Relaxed structures: Fm-3m NaBr(110) on I23 Bi12SiO20(110)

6 cells of NaBr(110) on 2 of Bi12SiO20(110), with [1-1-1] along [001]; the film is strained by −1.3% and −1.3% in the plane and +1.1% along its normal. The learned potential PET-MAD placed the film on the substrate, for up to three pairs of terminations. DFT then relaxed up to 6 Å on each side of the interface, with the rest of the substrate held and the rest of the film rigid, and the same atoms of each slab alone.

The interface (72 Bi, 54 Br, 54 Na, 120 O and 6 Si atoms), relaxed in r2SCAN+rVV10:
306
Lattice="5.814 8.2222 0 -11.6279 8.2222 0 0 0 53.76" pbc="T T F"
Bi -8.158 11.415 7.052
Bi 0.563 11.415 7.052
O -10.034 10.111 7.345
O -1.313 10.111 7.345
O 2.06 4.567 7.651
O -6.805 7.924 7.735
O 1.916 7.924 7.735
O -0.847 12.789 7.651
O -1.049 3.575 7.87
O -3.956 11.798 7.87
Bi -2.136 5.397 8.247
Bi -8.961 8.337 8.203
Bi -0.24 8.337 8.203
Bi -5.043 13.619 8.247
O -3.863 4.258 8.396
O -6.77 12.48 8.396
O -7.983 10.15 8.842
O 0.738 10.15 8.842
Bi 0.708 3.273 8.858
Bi -2.199 11.495 8.858
Bi -6.007 6.467 8.973
Bi 2.714 6.467 8.973
O -3.459 7.287 9.11
O -6.366 15.509 9.11
Bi -5.758 10.012 9.336
Bi 2.963 10.012 9.336
O -8.087 5.914 9.494
O 0.634 5.914 9.494
O -1.805 5.017 10.332
O -9.971 8.286 10.263
O -1.25 8.286 10.263
O -4.712 13.239 10.332
O -0.622 1.466 10.372
O -6.33 8.221 10.432
Si -2.925 8.161 10.365
O 2.391 8.221 10.432
O -3.529 9.688 10.372
Si -5.832 16.383 10.365
O -3.435 2.652 11.206
O -6.342 10.874 11.206
Bi -0.098 6.056 11.427
Bi -3.005 14.278 11.427
Bi -3.665 4.82 11.502
Bi -6.572 13.043 11.502
Bi -8.823 10.217 11.735
Bi -0.102 10.217 11.735
O -3.322 7.436 11.785
O -6.229 15.659 11.785
O 0.613 4.079 12.001
O -2.294 12.301 12.001
O -6.443 6.166 12.249
O 2.278 6.166 12.249
Bi -5.858 8.155 12.544
Bi 2.863 8.155 12.544
Bi -0.752 2.686 12.751
Bi -3.659 10.908 12.751
O -7.989 8.681 12.898
O 0.732 8.681 12.898
O -2.28 4.747 13.086
O -8.094 11.727 13.137
O 0.627 11.727 13.137
O -5.187 12.969 13.086
O 1.147 1.623 13.19
O -1.76 9.845 13.19
Bi -10.707 7.75 13.891
Bi -1.986 7.75 13.891
Bi -6.566 4.822 13.989
Bi 2.155 4.822 13.989
O -4.667 5.734 14.69
O 4.054 5.734 14.69
O -3.687 8.611 14.743
O 5.034 8.611 14.743
O -0.579 3.543 14.794
O -3.486 11.766 14.794
O -6.594 7.695 14.982
O 2.127 7.695 14.982
Bi -3.031 4.297 15.129
Bi -5.938 12.519 15.129
Bi -7.8 9.528 15.335
Bi 0.921 9.528 15.335
O -9.501 8.36 15.655
O -0.78 8.36 15.655
O -2.175 6.062 15.843
O -5.082 14.285 15.843
O 2.357 3.333 16.153
Bi -4.893 7.388 16.154
Bi 3.828 7.388 16.154
O -0.55 11.555 16.153
Bi -0.044 2.27 16.36
Bi -2.951 10.492 16.36
Bi -0.044 6.019 16.476
Bi -2.951 14.242 16.476
O -2.175 1.701 16.639
O -5.082 9.923 16.639
Si -5.814 4.111 17.5
O -4.164 4.111 17.5
O -0.535 4.111 17.5
Si 2.907 4.111 17.5
O -6.364 5.667 17.5
O 2.357 5.667 17.5
O -7.574 9.088 17.5
O 1.147 9.088 17.5
O -7.071 12.333 17.5
O -3.442 12.333 17.5
O -9.3 6.739 18.362
O -0.579 6.739 18.362
Bi -5.938 10.187 18.524
Bi 2.783 10.187 18.524
Bi -9.473 8.937 18.64
Bi -0.752 8.937 18.64
O 2.357 3.333 18.848
Bi -3.031 6.071 18.847
O -0.55 11.555 18.848
Bi -5.938 14.294 18.847
O -5.187 8.193 19.157
O 3.534 8.193 19.157
O -0.579 2.051 19.345
O -3.486 10.273 19.345
Bi -0.044 4.044 19.665
Bi -2.951 12.266 19.665
Bi -6.566 6.797 19.871
Bi 2.155 6.797 19.871
O -2.175 4.57 20.018
O -5.082 12.792 20.018
O -8.094 8.858 20.207
O 0.627 8.858 20.207
O -4.667 5.734 20.31
O 4.054 5.734 20.31
O -2.28 7.616 20.257
O -5.187 15.838 20.257
Bi -4.893 3.639 21.012
Bi -7.8 11.861 21.012
Bi -0.752 0.711 21.109
Bi -3.659 8.933 21.109
O 1.147 1.623 21.81
O -1.76 9.845 21.81
O 2.127 4.5 21.863
O -6.393 7.654 21.914
O 2.328 7.654 21.914
O -0.78 12.722 21.863
O -0.78 3.584 22.102
O -3.687 11.806 22.102
Bi -8.845 8.408 22.25
Bi -0.124 8.408 22.25
Bi -1.986 5.417 22.456
Bi -4.893 13.639 22.456
O -3.678 4.221 22.749
O -6.573 12.438 22.751
O -7.998 10.161 22.997
O 0.718 10.181 22.988
O -3.502 7.552 23.177
Bi -1.965 11.533 23.249
Bi 0.949 3.32 23.26
O 5.181 7.489 23.309
Bi -5.832 6.372 23.479
Bi 2.821 6.404 23.512
Bi -5.899 10.163 23.599
O 0.688 5.794 23.73
Bi 2.797 10.217 23.65
O -7.954 5.814 23.822
O -1.838 5.024 24.602
O -10.026 8.058 24.648
O -1.291 8.13 24.553
O -6.315 8.189 24.62
Si -2.931 8.155 24.597
O -4.627 13.139 24.567
O -0.462 1.558 24.726
O 2.319 8.234 24.696
Si 5.767 8.169 24.681
O -3.437 9.741 24.756
O -6.301 10.772 25.536
O -3.363 2.659 25.582
Bi -0.233 6.098 25.633
Bi -3.196 14.351 25.633
O -3.559 7.287 25.822
Bi -6.536 12.964 25.863
O 5.195 7.437 26.02
O 0.7 4.066 26.147
Bi -0.1 10.009 26.091
Bi -3.449 4.901 26.172
Bi -8.966 10.044 26.193
O -2.299 12.254 26.428
O 2.296 6.152 26.548
O -6.351 6.095 26.564
Bi -5.926 8.143 26.706
Bi -0.789 2.652 26.761
Bi 2.849 8.148 26.804
Bi -3.586 10.626 26.86
O -7.99 8.453 27.06
O -1.669 4.793 27.24
O -8.099 11.818 27.246
O -1.805 9.613 27.282
O 0.782 8.608 27.374
O -5.164 13.059 27.361
O 0.443 11.585 27.532
O 1.045 1.837 27.673
Bi 1.931 4.635 28.006
Bi -1.051 12.906 28.058
Na -5.283 15.39 28.079
Na -1.295 7.795 28.523
Br -3.775 6.598 29.263
Na 0.793 10.217 29.319
Na -5.94 12.251 29.372
Br 3.746 6.521 29.544
Br -2.29 2.286 29.665
Br -3.242 10.916 29.844
Br -8.883 6.712 29.898
Na 0.605 2.076 29.996
Br -8.29 10.757 30.19
Na -6.196 6.87 30.502
Br -0.015 8.491 31.402
Na -2.761 4.562 31.58
Br -5.778 4.339 31.663
Br 0.174 4.552 31.688
Na 3.089 8.578 31.83
Na -2.912 8.765 31.867
Na -2.936 12.839 31.987
Br 0.125 0.405 32.114
Na 3.059 4.589 32.08
Na -8.646 8.719 32.13
Br -5.719 8.773 32.247
Br -5.733 12.858 32.163
Br -2.868 2.532 33.898
Br -2.792 6.576 33.87
Na 0.072 6.576 33.867
Na 0.09 10.691 33.941
Na 0.052 2.581 33.978
Br 2.933 6.688 34.033
Br -2.764 10.724 34.038
Br -8.557 6.601 34.09
Na -5.67 6.592 34.101
Na -5.739 10.817 34.127
Na -5.708 14.869 34.114
Br -8.676 10.775 34.166
Br 0.089 0.472 36.15
Br -5.725 4.583 36.15
Na -2.818 4.583 36.15
Br 0.089 4.583 36.15
Na 2.996 4.583 36.15
Na -8.632 8.694 36.15
Br -5.725 8.694 36.15
Na -2.818 8.694 36.15
Br 0.089 8.694 36.15
Na 2.996 8.694 36.15
Br -5.725 12.806 36.15
Na -2.818 12.806 36.15
Br -2.818 2.528 38.255
Na 0.089 2.528 38.255
Br -8.632 6.639 38.255
Na -5.725 6.639 38.255
Br -2.818 6.639 38.255
Na 0.089 6.639 38.255
Br 2.996 6.639 38.255
Br -8.632 10.75 38.255
Na -5.725 10.75 38.255
Br -2.818 10.75 38.255
Na 0.089 10.75 38.255
Na -5.725 14.861 38.255
Br 0.089 0.472 40.359
Br -5.725 4.583 40.359
Na -2.818 4.583 40.359
Br 0.089 4.583 40.359
Na 2.996 4.583 40.359
Na -8.632 8.694 40.359
Br -5.725 8.694 40.359
Na -2.818 8.694 40.359
Br 0.089 8.694 40.359
Na 2.996 8.694 40.359
Br -5.725 12.806 40.359
Na -2.818 12.806 40.359
Na 0.086 2.529 42.43
Na -5.728 6.64 42.43
Na 0.086 6.64 42.43
Na -5.728 10.751 42.43
Na 0.086 10.751 42.43
Na -5.728 14.862 42.43
Br -2.819 2.527 42.482
Br -8.633 6.638 42.482
Br -2.819 6.638 42.482
Br 2.995 6.638 42.482
Br -8.633 10.749 42.482
Br -2.819 10.749 42.482
Br 0.091 0.473 44.527
Br -5.723 4.584 44.527
Br 0.091 4.584 44.527
Br -5.723 8.695 44.527
Br 0.091 8.695 44.527
Br -5.723 12.806 44.527
Na -2.814 4.587 44.659
Na 3 4.587 44.659
Na -8.628 8.698 44.659
Na -2.814 8.698 44.659
Na 3 8.698 44.659
Na -2.814 12.809 44.659
Na 0.09 2.529 46.487
Na -5.724 6.64 46.487
Na 0.09 6.64 46.487
Na -5.724 10.751 46.487
Na 0.089 10.751 46.487
Na -5.724 14.862 46.487
Br -2.816 2.527 46.726
Br -8.63 6.638 46.726
Br -2.816 6.638 46.726
Br 2.998 6.638 46.726
Br -8.629 10.749 46.726
Br -2.816 10.749 46.726

The strained slab of Fm-3m NaBr(110) alone (54 Br and 54 Na atoms), relaxed in r2SCAN+rVV10:
108
Lattice="5.814 8.2222 0 -11.6279 8.2222 0 0 0 30.24" pbc="T T F"
Br -2.82 2.527 6.649
Br -8.633 6.636 6.651
Br -2.821 6.634 6.658
Br 2.994 6.636 6.652
Br -8.635 10.748 6.652
Br -2.82 10.743 6.651
Na 0.082 2.533 6.881
Na -5.727 6.644 6.886
Na 0.081 6.643 6.885
Na -5.732 10.752 6.883
Na 0.084 10.754 6.882
Na -5.727 14.867 6.88
Na -2.82 4.579 8.713
Na 2.994 4.585 8.704
Na -8.635 8.696 8.707
Na -2.819 8.691 8.71
Na 2.995 8.696 8.705
Na -2.819 12.804 8.702
Br 0.084 0.476 8.846
Br -5.729 4.585 8.848
Br 0.086 4.585 8.849
Br -5.729 8.698 8.849
Br 0.089 8.7 8.847
Br -5.726 12.81 8.846
Br -2.821 2.53 10.895
Na 0.087 2.529 10.947
Br -8.633 6.641 10.895
Na -5.726 6.642 10.945
Br -2.818 6.641 10.897
Na 0.09 6.641 10.945
Br 2.995 6.639 10.896
Br -2.821 10.75 10.895
Br -8.633 10.751 10.894
Na -5.727 10.754 10.947
Na 0.084 10.752 10.947
Na -5.725 14.863 10.944
Br 0.089 0.474 13.015
Br -5.725 4.585 13.015
Na -2.818 4.585 13.015
Br 0.089 4.585 13.015
Na 2.996 4.585 13.015
Na -8.632 8.696 13.015
Br -5.725 8.696 13.015
Na -2.818 8.696 13.015
Br 0.089 8.696 13.015
Na 2.996 8.696 13.015
Br -5.725 12.807 13.015
Na -2.818 12.807 13.015
Br -2.818 2.53 15.119
Na 0.089 2.53 15.119
Br -8.632 6.641 15.119
Na -5.725 6.641 15.119
Br -2.818 6.641 15.119
Na 0.089 6.641 15.119
Br 2.996 6.641 15.119
Br -8.632 10.752 15.119
Na -5.725 10.752 15.119
Br -2.818 10.752 15.119
Na 0.089 10.752 15.119
Na -5.725 14.863 15.119
Br 0.089 0.474 17.224
Br -5.725 4.585 17.224
Na -2.818 4.585 17.224
Br 0.089 4.585 17.224
Na 2.996 4.585 17.224
Na -8.632 8.696 17.224
Br -5.725 8.696 17.224
Na -2.818 8.696 17.224
Br 0.089 8.696 17.224
Na 2.996 8.696 17.224
Br -5.725 12.807 17.224
Na -2.818 12.807 17.224
Br -2.819 2.529 19.347
Na 0.086 2.53 19.294
Br -8.633 6.64 19.347
Na -5.728 6.642 19.294
Br -2.819 6.64 19.347
Na 0.086 6.642 19.294
Br 2.995 6.64 19.347
Br -8.633 10.751 19.347
Na -5.728 10.753 19.294
Br -2.819 10.751 19.347
Na 0.086 10.753 19.294
Na -5.728 14.864 19.294
Br 0.09 0.475 21.391
Br -5.724 4.586 21.391
Br 0.09 4.586 21.391
Br -5.724 8.697 21.391
Br 0.09 8.697 21.391
Br -5.724 12.808 21.391
Na -2.814 4.589 21.524
Na 2.999 4.589 21.524
Na -8.629 8.7 21.524
Na -2.814 8.7 21.524
Na 2.999 8.7 21.524
Na -2.814 12.811 21.524
Na 0.089 2.53 23.352
Na -5.725 6.641 23.352
Na 0.089 6.641 23.352
Na -5.725 10.753 23.352
Na 0.089 10.753 23.352
Na -5.725 14.864 23.352
Br -2.816 2.529 23.591
Br -8.63 6.64 23.591
Br -2.816 6.64 23.591
Br 2.998 6.64 23.591
Br -8.63 10.751 23.591
Br -2.816 10.751 23.591
